Relaxed structures from a DFT study of a free-standing 0.62 nm thick (010) film of TiSi2 (Fddd); with a the shortest axis and c the longest, 9 atomic layers, both faces Si-terminated and cut 0.72 Å above the next Ti layer, with 4.9 Cl atoms/nm² adsorbed in an ordered layer on the top face

They can include metastable forms, forms that only their symmetry keeps from distorting, and reference structures, such as a clean host or a free molecule. Many lattices were held, and may come from another functional.

A film (1 Cl, 6 Si and 3 Ti atoms), relaxed in PBEsol:
10
Lattice="4.7813 0 0 2.3906 4.2622 0 0 0 20.6" pbc="T T F"
Si 3.837 2.24 7.634
Ti 2.46 4.244 8.219
Si 1.361 2.053 8.798
Si 4.865 4.159 9.29
Ti 3.682 2.046 10.289
Si 2.486 4.171 10.904
Si 1.371 2.073 11.399
Ti 4.851 4.17 12.203
Si 4.44 1.447 12.857
Cl 4.339 3.34 14.35

A film (1 Cl, 6 Si and 3 Ti atoms), relaxed in r2SCAN:
10
Lattice="4.7813 0 0 2.3906 4.2622 0 0 0 20.6" pbc="T T F"
Si 3.866 2.265 7.595
Ti 2.441 4.241 8.203
Si 1.343 2.044 8.806
Si 4.84 4.149 9.258
Ti 3.664 2.037 10.271
Si 2.468 4.16 10.919
Si 1.351 2.087 11.369
Ti 4.829 4.183 12.253
Si 4.5 1.404 12.85
Cl 4.391 3.373 14.418
